Relaxed structures: In0.5Al0.125Ga0.375As/In0.5Al0.5As0.375P0.625 on InP(001)

Each layer is strained to the substrate's lattice, and an alloy is one quasirandom cell.

A superlattice of the two layers (Al13As31Ga7In28P17), relaxed in r2SCAN:
96
Lattice="8.3226 0 0 0 8.3226 0 0 0 34.3034" pbc="T T T"
Al 4.161 4.197 0.73
In 0.011 8.287 0.734
In 0.003 4.19 0.764
In 4.156 8.288 0.791
As 2.2 4.163 2.172
As 6.128 4.268 2.207
As 2.066 0.007 2.313
As 6.259 8.217 2.331
In 6.208 2.121 3.728
Ga 6.209 6.201 3.727
In 2.121 2.133 3.789
In 2.116 6.199 3.782
As 8.206 6.136 5.152
As 8.309 2.193 5.268
As 4.284 6.244 5.261
As 4.182 2.081 5.381
Ga 8.276 4.202 6.644
Ga 4.2 4.198 6.653
Al 4.2 8.291 6.661
In 8.278 8.291 6.651
As 2.076 4.264 7.939
As 2.184 8.216 8.039
As 6.239 4.166 8.055
As 6.131 0.003 8.156
Ga 2.112 6.207 9.432
Ga 6.211 6.214 9.446
In 2.112 2.111 9.451
Ga 6.206 2.115 9.454
As 8.32 6.243 10.73
As 8.208 2.07 10.838
As 4.165 6.124 10.836
As 4.273 2.194 10.948
In 8.272 4.194 12.337
In 4.206 8.285 12.323
Al 4.199 4.196 12.358
In 8.258 8.28 12.363
As 2.171 4.161 13.713
As 2.089 0.007 13.812
As 6.139 4.267 13.871
As 6.209 8.219 13.989
In 2.114 2.112 15.323
In 2.109 6.218 15.312
In 6.193 2.117 15.395
Ga 6.193 6.206 15.382
As 8.237 6.23 16.733
As 0.024 2.085 16.856
As 4.225 6.154 16.857
As 4.118 2.168 16.981
In 0.049 4.201 18.349
Al 4.11 4.2 18.335
In 0.011 8.279 18.356
In 4.143 8.283 18.391
As 6.13 4.163 19.703
P 6.249 0 19.802
P 2.195 4.286 19.751
P 2.068 8.216 19.876
In 2.109 2.128 21.175
In 6.212 2.068 21.247
Al 2.11 6.211 21.174
In 6.209 6.256 21.244
P 0.123 6.131 22.502
P 0.015 2.185 22.633
P 4.028 6.248 22.609
P 4.14 2.078 22.723
Al 4.161 4.194 23.885
Al 8.319 4.203 23.888
In 0.085 8.278 23.916
Al 4.082 8.295 23.892
P 6.233 4.282 25.116
As 2.086 4.165 25.239
As 6.127 8.211 25.23
P 2.212 8.311 25.345
Al 2.122 2.057 26.557
In 6.206 2.156 26.568
Al 6.164 6.165 26.579
Al 2.159 6.254 26.585
As 0.006 6.261 27.801
As 0.118 2.053 27.932
P 4.152 6.129 27.921
As 4.04 2.182 28.05
In 0.11 4.204 29.387
Al 4.076 4.243 29.383
In 4.14 8.241 29.393
In 0.039 8.271 29.47
As 6.153 4.173 30.681
P 6.222 8.313 30.832
P 2.201 4.289 30.854
P 2.122 8.207 30.953
In 6.203 2.09 32.242
In 2.138 2.114 32.253
Al 2.125 6.219 32.264
In 6.216 6.234 32.265
P 0.112 6.224 33.544
P 8.32 2.09 33.637
P 4.065 6.153 33.667
P 4.183 2.172 33.779
